Relaxed structures from a DFT study of a free-standing (001) film of 6 cation layers cut from polar orthorhombic (Pca21) Hf0.5Zr0.5O2; polar axis c, Hf and Zr in alternate planes, 1×2 cell, with 2 × (OH⁻ added on the positive face and H⁺ added on the negative face), doped with 1 Ge for Hf per 53 Å² cell

They can include metastable forms, forms that only their symmetry keeps from distorting, and reference structures, such as a clean host or a free molecule. Many lattices were held, and may come from another functional. Learned potentials proposed many of the starting structures, and made any amorphous part.

A film (1 Ge, 4 H, 11 Hf, 50 O and 12 Zr atoms), relaxed in r2SCAN+rVV10:
78
Lattice="5.0381 0 0 -0.0032 10.4978 0 0 0 30.5" pbc="T T F"
H 1.381 1.958 7.017
O 2.007 1.318 7.388
O 2.577 4.246 7.443
H 3.344 4.857 7.398
O 4.577 6.057 8.067
O 0.507 8.676 8.161
O 0.18 3.272 8.295
O 4.275 0.646 8.652
Zr 3.434 2.504 8.679
Hf 1.068 0.003 8.79
Hf 1.08 4.975 8.755
Zr 3.946 7.776 8.859
O 2.251 6.555 9.726
O 2.655 9.252 9.755
O 2.072 1.367 10.001
O 2.576 3.93 9.988
O 0.278 4.698 10.667
O 4.572 7.276 10.674
O 0.33 9.887 10.719
O 4.404 2.146 10.8
Hf 3.592 0.296 11.124
Zr 1.381 8.126 11.136
Hf 3.513 5.43 11.207
Zr 1.191 2.841 11.287
O 2.224 6.664 12.38
O 2.698 9.299 12.362
O 2.203 1.388 12.484
O 2.621 4.067 12.497
O 4.561 0.691 13.097
O 4.548 5.938 13.083
O 0.385 8.543 13.114
O 0.323 3.329 13.191
Zr 3.599 2.47 13.727
Hf 1.244 5.129 13.749
Zr 3.642 7.756 13.681
Hf 1.272 10.359 13.692
O 2.231 6.531 14.94
O 2.652 9.177 14.931
O 2.217 1.268 15.004
O 2.648 3.917 15.014
O 4.563 2 15.631
O 0.302 4.638 15.6
O 4.531 7.246 15.609
O 0.279 9.868 15.556
Hf 3.613 0.233 16.234
Hf 3.601 5.436 16.237
Zr 1.24 8.093 16.173
Zr 1.266 2.85 16.282
O 2.215 6.643 17.443
O 2.616 9.301 17.44
O 2.257 1.419 17.549
O 2.672 4.082 17.548
O 4.626 0.697 18.108
O 0.31 3.384 18.134
O 4.633 6.006 18.119
O 0.308 8.597 18.11
Zr 3.547 7.72 18.592
Zr 3.642 2.515 18.802
Hf 1.29 10.34 18.767
Hf 1.338 5.154 18.871
O 2.874 9.212 19.919
O 2.538 3.768 20.039
O 2.273 6.717 20.013
O 2.298 1.164 20.075
O 4.731 1.861 20.643
O 0.221 4.68 20.583
O 0.404 9.628 20.727
Hf 3.658 0.105 21.22
Zr 1.337 2.796 21.284
Zr 1.695 8.146 21.43
Ge 4.986 5.25 22.257
O 0.529 6.881 22.398
O 2.638 1.6 22.525
O 2.904 9.266 22.496
O 3.318 5.47 22.753
O 0.86 3.905 22.961
H 2.795 4.71 23.048
H 2.59 1.554 23.483

A film (1 Ge, 4 H, 11 Hf, 50 O and 12 Zr atoms), relaxed in r2SCAN+rVV10:
78
Lattice="5.0381 0 0 -0.0032 10.4978 0 0 0 30.5" pbc="T T F"
H 1.501 1.847 7.012
O 2.139 1.2 7.353
H 3.497 4.738 7.417
O 2.729 4.125 7.458
O 4.716 5.923 8.05
O 0.667 8.519 8.146
O 0.32 3.147 8.254
O 4.42 0.502 8.55
Zr 3.58 2.363 8.648
Hf 1.213 4.841 8.747
Hf 1.206 10.365 8.741
Zr 4.093 7.644 8.842
O 2.392 6.415 9.725
O 2.802 9.113 9.736
O 2.216 1.217 9.963
O 2.706 3.783 10.013
O 0.402 4.559 10.648
O 4.563 1.997 10.684
O 4.709 7.129 10.659
O 0.461 9.742 10.662
Hf 3.736 0.167 11.088
Zr 1.516 7.99 11.106
Hf 3.64 5.29 11.205
Zr 1.313 2.692 11.261
O 2.83 9.181 12.345
O 2.372 1.284 12.437
O 2.348 6.533 12.382
O 2.776 3.945 12.589
O 4.754 0.61 12.991
O 4.692 5.808 13.036
O 0.428 3.203 13.11
O 0.497 8.427 13.068
Zr 3.78 7.608 13.643
Hf 1.423 10.232 13.637
Zr 3.734 2.336 13.737
Hf 1.319 4.964 13.754
O 2.578 0.963 14.856
O 2.752 8.925 14.925
O 2.366 6.296 14.976
O 2.55 3.592 15.264
O 4.919 1.864 15.541
O 0.256 4.447 15.507
O 4.707 7.088 15.517
O 0.418 9.768 15.511
Zr 3.772 0.144 16.209
Zr 1.356 7.991 16.155
Ge 1.188 2.827 16.294
Hf 3.696 5.366 16.291
O 2.213 1.566 17.314
O 2.363 6.711 17.496
O 2.697 9.35 17.455
O 0.415 3.396 17.846
O 2.854 4.201 17.846
O 4.781 6.114 17.977
O 0.319 8.713 18.037
O 4.585 0.857 18.153
Hf 1.318 10.488 18.593
Zr 3.707 7.773 18.704
Hf 1.316 5.156 18.783
Zr 3.727 2.625 18.89
O 2.25 1.281 19.886
O 2.597 9.205 19.904
O 4.876 4.314 20.014
O 2.296 6.585 20.012
O 2.368 4.016 20.485
O 4.72 7.071 20.702
O 0.137 9.76 20.708
O 4.533 1.893 20.805
Hf 3.386 0.161 21.189
Zr 1.419 8.175 21.234
Hf 3.696 5.447 21.293
Zr 0.866 3.09 21.53
O 2.468 9.397 22.449
O 2.187 1.688 22.52
O 2.29 6.495 22.542
O 4.815 4.357 22.583
H 1.944 1.183 23.303
H 2.383 6.632 23.488

A film (1 Ge, 4 H, 11 Hf, 50 O and 12 Zr atoms), relaxed in r2SCAN+rVV10:
78
Lattice="5.0381 0 0 -0.0032 10.4978 0 0 0 30.4" pbc="T T F"
H 1.628 1.971 6.977
O 2.233 1.342 7.398
H 3.541 4.883 7.372
O 2.778 4.269 7.453
O 4.811 6.086 7.936
O 0.633 8.778 8.093
O 0.373 3.285 8.301
Zr 3.611 2.571 8.706
Hf 1.26 5.017 8.73
Hf 1.257 0.048 8.8
O 4.459 0.725 8.805
Zr 4.139 7.764 8.788
O 2.466 6.571 9.646
O 2.845 9.278 9.689
O 2.232 1.441 10.009
O 2.771 3.981 10.026
O 0.451 4.724 10.606
O 4.836 7.263 10.556
O 0.545 9.927 10.732
O 4.542 2.246 10.928
Hf 3.792 0.336 11.077
Zr 1.607 8.14 11.066
Hf 3.72 5.443 11.232
Zr 1.362 2.922 11.305
O 2.675 6.868 12.235
O 2.872 9.396 12.321
O 2.35 1.44 12.476
O 2.617 4.264 12.592
O 0.572 8.501 13.039
O 4.726 0.671 13.068
O 4.931 5.871 13.083
O 0.479 3.341 13.262
Zr 3.868 7.73 13.636
Hf 1.428 10.314 13.605
Zr 3.746 2.411 13.704
Ge 1.254 4.94 13.894
O 2.273 6.293 14.744
O 2.756 9.039 14.886
O 2.361 1.126 14.955
O 2.76 3.765 15.035
O 4.682 1.847 15.547
O 0.385 9.745 15.522
O 0.426 4.552 15.556
O 4.594 7.122 15.551
Zr 1.344 7.961 16.091
Hf 3.705 0.096 16.202
Zr 1.37 2.659 16.19
Hf 3.662 5.326 16.153
O 2.317 6.544 17.358
O 2.712 9.174 17.414
O 2.334 1.302 17.482
O 2.771 3.958 17.613
O 0.362 3.171 17.908
O 4.701 5.894 17.951
O 0.363 8.478 18.026
O 4.645 0.64 18.103
Zr 3.692 7.585 18.625
Hf 1.293 4.957 18.669
Hf 1.317 10.258 18.662
Zr 3.723 2.428 18.864
O 2.292 6.379 19.918
O 2.657 8.992 19.889
O 2.249 1.059 19.963
O 4.932 4.186 20.009
O 2.418 3.797 20.339
O 0.192 9.585 20.639
O 4.57 1.708 20.745
O 4.704 6.914 20.698
Hf 3.715 5.253 21.233
Zr 1.441 7.956 21.187
Hf 3.417 10.458 21.195
Zr 0.904 2.908 21.459
O 2.484 9.177 22.418
O 2.242 1.553 22.513
O 4.816 4.14 22.533
O 2.255 6.258 22.47
H 2.105 1.237 23.411
H 2.313 6.362 23.423

A film (1 Ge, 4 H, 11 Hf, 50 O and 12 Zr atoms), relaxed in r2SCAN+rVV10:
78
Lattice="5.0381 0 0 -0.0032 10.4978 0 0 0 30.6" pbc="T T F"
H 1.525 1.887 7.019
O 2.142 1.28 7.451
O 2.632 4.273 7.538
H 3.384 4.898 7.526
O 0.226 3.327 8.357
O 4.583 6.121 8.433
O 0.307 8.583 8.51
Zr 3.506 2.494 8.745
O 4.448 0.677 8.796
Zr 1.159 10.376 8.844
Hf 1.15 4.986 8.886
Ge 4.014 7.642 9.248
O 2.408 6.571 9.827
O 2.877 9.076 9.764
O 2.199 1.29 10.054
O 2.666 3.898 10.066
O 0.434 4.672 10.81
O 4.51 2.14 10.921
O 4.626 7.27 10.919
O 0.548 9.884 10.86
Hf 3.762 0.253 11.188
Zr 1.492 8.072 11.242
Hf 3.645 5.364 11.318
Zr 1.329 2.767 11.381
O 2.84 9.248 12.421
O 2.351 1.32 12.545
O 2.325 6.588 12.476
O 2.76 3.998 12.587
O 4.707 0.627 13.15
O 4.66 5.854 13.192
O 0.541 8.486 13.229
O 0.49 3.259 13.298
Zr 3.747 2.404 13.792
Hf 1.379 5.078 13.844
Zr 3.785 7.695 13.75
Hf 1.414 10.301 13.767
O 2.377 6.484 15.031
O 2.803 9.119 15.016
O 2.374 1.198 15.052
O 2.811 3.865 15.114
O 4.715 1.91 15.645
O 4.703 7.187 15.641
O 0.455 4.6 15.691
O 0.439 9.833 15.683
Hf 3.734 0.178 16.327
Zr 1.396 2.758 16.295
Hf 3.74 5.414 16.311
Zr 1.401 8.041 16.272
O 2.376 1.386 17.591
O 2.383 6.628 17.558
O 2.77 9.262 17.564
O 2.823 4.035 17.729
O 0.421 3.245 18.047
O 4.773 5.986 18.089
O 4.687 0.723 18.227
O 0.412 8.562 18.187
Hf 1.359 5.038 18.811
Zr 3.747 7.668 18.805
Hf 1.364 10.351 18.791
Zr 3.771 2.507 18.982
O 2.689 9.08 20.037
O 2.292 1.147 20.089
O 4.981 4.281 20.146
O 2.335 6.458 20.089
O 2.47 3.878 20.468
O 4.743 6.999 20.845
O 0.226 9.668 20.794
O 4.614 1.791 20.867
Hf 3.458 0.049 21.334
Zr 1.483 8.044 21.343
Hf 3.759 5.332 21.38
Zr 0.947 2.989 21.582
O 2.289 1.636 22.64
O 2.304 6.339 22.627
O 2.529 9.266 22.565
O 4.862 4.209 22.671
H 2.151 1.323 23.539
H 2.358 6.433 23.581
